Relaxed surfaces of HgNi3Mg2O6 (R-3m)

Miller indices refer to the conventional cell with roughly a = 3.0 Å, c = 47.0 Å. A slab's termination, or an adsorbate's site, needn't be the most stable one. Unless it was free, the lattice is the bulk crystal's, which may come from another functional.

A (1 0 -1 10) slab (10 Hg, 20 Mg, 30 Ni and 60 O atoms), relaxed in r2SCAN+U with the first 40 atoms held:
120
Lattice="3.026 0 0 0 35.7908 0 0 0 25.4197" pbc="T T F"
Mg 1.513 4.214 10.787
Mg 1.513 22.109 10.787
O 0 5.667 10.975
O 0 23.563 10.975
Ni 1.513 7.153 11.144
Ni 1.513 25.049 11.144
O 0 8.489 11.398
O 0 26.385 11.398
O 1.513 13.257 11.734
O 1.513 31.152 11.734
Ni 0 14.593 11.988
Ni 0 32.488 11.988
O 1.513 16.079 12.158
O 1.513 33.974 12.158
Mg 0 17.532 12.346
Mg 0 35.428 12.346
O 1.513 1.093 12.532
O 1.513 18.988 12.532
Ni 0 2.565 12.71
Hg 1.513 11.513 12.71
Ni 0 20.46 12.71
Hg 1.513 29.408 12.71
O 1.513 4.037 12.887
O 1.513 21.932 12.887
Mg 0 5.493 13.074
Mg 0 23.388 13.074
O 1.513 6.946 13.262
O 1.513 24.842 13.262
Ni 0 8.432 13.432
Ni 0 26.328 13.432
O 1.513 9.768 13.685
O 1.513 27.664 13.685
O 0 14.536 14.021
O 0 32.431 14.021
Ni 1.513 15.872 14.275
Ni 1.513 33.767 14.275
O 0 17.358 14.445
O 0 35.253 14.445
Mg 1.513 0.916 14.633
Mg 1.513 18.812 14.633
O 1.513 10.77 7.112
O 1.513 28.666 7.112
Ni 0 12.046 7.475
Ni 0 29.941 7.475
O 1.513 13.561 7.629
O 1.513 31.456 7.629
Hg 1.513 8.941 7.91
Mg 0 14.989 7.851
Hg 1.513 26.836 7.91
Mg 0 32.885 7.851
O 1.513 16.479 8.008
O 1.513 34.374 8.008
Ni 0 0.022 8.226
Ni 0 17.918 8.226
O 1.513 1.498 8.357
O 1.513 19.393 8.357
Mg 0 2.915 8.577
Mg 0 20.811 8.577
O 1.513 4.383 8.714
O 1.513 22.279 8.714
Ni 0 5.81 8.893
O 1.513 7.166 8.916
Ni 0 23.706 8.893
O 1.513 25.061 8.916
O 0 11.981 9.467
O 0 29.877 9.467
Ni 1.513 13.318 9.711
Ni 1.513 31.213 9.711
O 0 14.815 9.907
O 0 32.71 9.907
Mg 1.513 16.255 10.077
Mg 1.513 34.151 10.077
O 0 17.723 10.276
O 0 35.619 10.276
Ni 1.513 1.294 10.447
Hg 0 10.202 10.368
Ni 1.513 19.189 10.447
Hg 0 28.097 10.368
O 0 2.768 10.631
O 0 20.663 10.631
O 0 2.362 14.789
O 0 20.257 14.789
Ni 1.513 3.836 14.973
Ni 1.513 21.731 14.973
O 0 5.302 15.144
Hg 0 12.823 15.051
O 0 23.197 15.144
Hg 0 30.719 15.052
Mg 1.513 6.77 15.343
Mg 1.513 24.665 15.343
O 0 8.21 15.513
O 0 26.106 15.513
Ni 1.513 9.707 15.708
Ni 1.513 27.603 15.708
O 0 11.044 15.953
O 0 28.939 15.953
O 1.513 15.859 16.504
Ni 0 17.215 16.526
O 1.513 33.755 16.504
Ni 0 35.11 16.526
O 1.513 0.746 16.706
O 1.513 18.642 16.706
Mg 0 2.214 16.843
Mg 0 20.11 16.843
O 1.513 3.632 17.063
O 1.513 21.527 17.063
Ni 0 5.107 17.194
Ni 0 23.003 17.194
O 1.513 6.546 17.412
O 1.513 24.442 17.412
Hg 1.513 14.084 17.51
Hg 1.513 31.979 17.51
Mg 0 8.036 17.569
Mg 0 25.931 17.569
O 1.513 9.465 17.791
O 1.513 27.36 17.791
Ni 0 10.979 17.945
Ni 0 28.875 17.945
O 1.513 12.255 18.308
O 1.513 30.15 18.308

A (1 0 -1 13) slab (10 Hg, 20 Mg, 30 Ni and 60 O atoms, net moment 0.7 μB), relaxed in r2SCAN+U with the first 26 atoms held:
120
Lattice="3.026 0 0 0 38.621 0 0 0 24.9178" pbc="T T F"
Hg 1.513 16.228 11.399
Hg 0 35.539 11.399
O 1.513 0.075 12.343
O 0 19.386 12.343
Ni 0 1.432 12.437
O 1.513 2.928 12.43
Mg 0 4.393 12.444
Ni 1.513 20.742 12.437
O 0 22.238 12.43
Mg 1.513 23.704 12.444
O 1.513 5.861 12.457
Ni 0 7.344 12.459
O 1.513 8.827 12.461
Mg 0 10.294 12.474
O 1.513 11.76 12.488
Ni 0 13.256 12.481
O 0 25.171 12.457
Ni 1.513 26.654 12.459
O 0 28.137 12.461
Mg 1.513 29.605 12.474
O 0 31.07 12.488
Ni 1.513 32.566 12.481
O 1.513 14.612 12.574
O 0 33.923 12.574
Hg 0 17.769 13.519
Hg 1.513 37.08 13.519
Hg 1.513 13.013 6.664
O 0 16.421 8.055
O 1.513 35.703 8.055
O 1.513 11.287 8.232
O 0 19.212 8.231
O 1.513 38.491 8.23
Mg 0 1.332 8.287
O 1.513 2.82 8.262
Ni 0 4.269 8.31
O 1.513 5.752 8.265
Mg 0 7.162 8.333
O 1.513 8.651 8.294
Ni 0 10.05 8.322
Ni 1.513 17.704 8.264
Mg 1.513 20.661 8.288
O 0 22.161 8.262
Ni 1.513 23.602 8.309
O 0 25.104 8.258
Mg 1.513 26.5 8.33
O 0 28.027 8.296
Ni 1.513 29.407 8.337
O 0 30.596 8.309
Ni 0 36.985 8.263
Hg 0 14.69 9.086
Hg 1.513 33.966 9.069
O 0 37.171 10.25
O 0 1.403 10.34
Ni 1.513 11.73 10.267
O 0 13.087 10.339
O 1.513 17.869 10.252
Ni 0 19.214 10.336
O 1.513 20.728 10.339
Ni 0 31.04 10.274
O 1.513 32.387 10.34
Ni 1.513 38.516 10.334
Mg 1.513 2.848 10.355
O 0 4.334 10.363
Ni 1.513 5.802 10.369
O 0 7.285 10.378
Mg 1.513 8.753 10.397
O 0 10.201 10.379
Mg 0 22.167 10.356
O 1.513 23.661 10.36
Ni 0 25.125 10.368
O 1.513 26.609 10.369
Mg 0 28.078 10.407
O 1.513 29.496 10.399
O 0 4.487 14.538
Mg 1.513 5.934 14.521
O 0 7.402 14.54
Ni 1.513 8.885 14.548
O 1.513 23.813 14.518
Mg 0 25.23 14.51
O 1.513 26.699 14.549
Ni 0 28.184 14.55
O 0 1.6 14.579
O 0 10.353 14.554
Mg 1.513 11.839 14.563
O 0 13.284 14.578
Ni 1.513 14.792 14.583
O 1.513 20.922 14.578
Ni 0 22.269 14.644
O 1.513 29.648 14.558
Mg 0 31.141 14.562
O 1.513 32.581 14.578
Ni 0 34.095 14.582
Ni 1.513 2.957 14.651
O 0 16.137 14.668
O 1.513 35.44 14.665
Hg 0 -0.003 15.832
Hg 1.513 19.342 15.849
Ni 0 4.637 16.596
O 1.513 6.036 16.624
Mg 0 7.525 16.585
Ni 0 10.419 16.608
Mg 0 13.355 16.63
O 0 22.713 16.608
Ni 1.513 23.902 16.58
O 0 25.281 16.622
Mg 1.513 26.808 16.588
Ni 1.513 29.706 16.609
Mg 1.513 32.648 16.63
O 1.513 3.401 16.686
O 1.513 8.936 16.653
O 1.513 11.867 16.656
O 1.513 14.817 16.688
Ni 0 16.323 16.655
O 0 28.204 16.66
O 0 31.148 16.655
O 0 34.096 16.687
Ni 1.513 35.604 16.654
O 1.513 17.606 16.863
O 0 36.888 16.863
Hg 1.513 1.674 18.253

A (1 0 -1 16) slab (12 Hg, 24 Mg, 36 Ni and 72 O atoms), relaxed in r2SCAN+U:
144
Lattice="3.026 0 0 0 41.9181 0 0 0 25.3246" pbc="T T F"
Hg 1.513 0.152 6.555
Hg 1.513 21.111 6.555
O 0 19.164 6.997
O 0 40.123 6.997
Ni 1.513 17.894 7.236
Ni 1.513 38.853 7.236
O 0 16.497 7.413
O 0 37.456 7.413
Mg 1.513 15.044 7.656
Mg 1.513 36.003 7.656
O 0 13.65 7.798
O 0 34.609 7.798
Ni 1.513 12.221 8.042
Ni 1.513 33.18 8.042
O 0 10.805 8.162
O 0 31.764 8.162
Mg 1.513 9.377 8.325
Mg 1.513 30.336 8.325
O 0 5.186 8.356
O 0 7.933 8.379
O 0 26.145 8.356
O 0 28.892 8.379
Ni 1.513 6.475 8.499
Ni 1.513 27.434 8.499
O 1.513 0.031 8.863
O 1.513 20.99 8.863
Ni 0 19.728 9.003
Ni 0 40.687 9.003
O 1.513 18.26 9.266
O 1.513 39.219 9.266
Hg 0 3.47 9.399
Hg 0 24.429 9.4
Mg 0 16.823 9.49
Mg 0 37.782 9.49
O 1.513 15.398 9.68
O 1.513 36.357 9.68
Ni 0 13.943 9.896
Ni 0 34.902 9.896
O 1.513 12.502 10.095
O 1.513 33.461 10.095
Mg 0 11.055 10.261
Mg 0 32.014 10.261
O 1.513 9.639 10.388
O 1.513 30.598 10.388
O 1.513 6.838 10.469
Ni 0 8.178 10.499
O 1.513 27.797 10.469
Ni 0 29.137 10.499
O 0 1.948 10.723
O 0 22.907 10.723
Ni 1.513 0.599 10.79
Ni 1.513 21.558 10.79
O 0 20.066 11.103
O 0 41.026 11.103
Mg 1.513 18.638 11.313
Mg 1.513 39.597 11.313
O 0 17.173 11.519
O 0 38.132 11.519
Hg 1.513 5.217 11.607
Hg 1.513 26.176 11.607
Ni 1.513 15.706 11.75
Ni 1.513 36.665 11.75
O 0 14.246 11.963
O 0 35.205 11.963
Mg 1.513 12.786 12.183
Mg 1.513 33.745 12.183
O 0 11.356 12.359
O 0 32.315 12.359
O 0 8.574 12.506
O 0 29.533 12.506
Ni 1.513 9.904 12.551
Ni 1.513 30.863 12.551
Ni 0 2.329 12.774
O 1.513 3.659 12.819
Ni 0 23.288 12.774
O 1.513 24.618 12.819
O 1.513 0.876 12.965
O 1.513 21.835 12.965
Mg 0 20.406 13.142
Mg 0 41.365 13.142
O 1.513 18.946 13.361
O 1.513 39.905 13.361
Ni 0 17.486 13.574
Ni 0 38.445 13.574
Hg 0 7.015 13.718
Hg 0 27.974 13.718
O 1.513 16.018 13.806
O 1.513 36.977 13.806
Mg 0 14.554 14.012
Mg 0 35.513 14.012
O 1.513 13.125 14.222
O 1.513 34.084 14.222
Ni 0 11.634 14.534
Ni 0 32.593 14.534
O 1.513 10.284 14.601
O 1.513 31.243 14.601
Ni 1.513 4.055 14.825
Ni 1.513 25.014 14.825
O 0 2.593 14.937
O 0 5.395 14.856
O 0 23.552 14.936
O 0 26.354 14.856
Mg 1.513 1.177 15.064
Mg 1.513 22.136 15.064
O 0 20.69 15.229
O 0 41.649 15.229
Ni 1.513 19.249 15.429
Ni 1.513 40.208 15.429
O 0 17.794 15.644
O 0 38.753 15.644
Mg 1.513 16.369 15.834
Mg 1.513 37.328 15.834
Hg 1.513 8.763 15.925
Hg 1.513 29.722 15.925
O 0 14.932 16.058
O 0 35.891 16.058
Ni 1.513 13.464 16.321
Ni 1.513 34.423 16.321
O 0 12.202 16.461
O 0 33.161 16.461
Ni 0 5.757 16.825
Ni 0 26.716 16.825
O 1.513 4.299 16.945
O 1.513 25.258 16.945
Mg 0 2.856 17
O 1.513 7.047 16.969
Mg 0 23.815 17
O 1.513 28.006 16.969
O 1.513 1.428 17.163
O 1.513 22.387 17.163
Ni 0 0.011 17.283
Ni 0 20.97 17.283
O 1.513 19.542 17.526
O 1.513 40.501 17.526
Mg 0 18.148 17.668
Mg 0 39.107 17.668
O 1.513 16.694 17.912
O 1.513 37.653 17.912
Ni 0 15.297 18.089
Ni 0 36.256 18.089
O 1.513 14.028 18.327
O 1.513 34.987 18.327
Hg 0 12.08 18.77
Hg 0 33.039 18.77
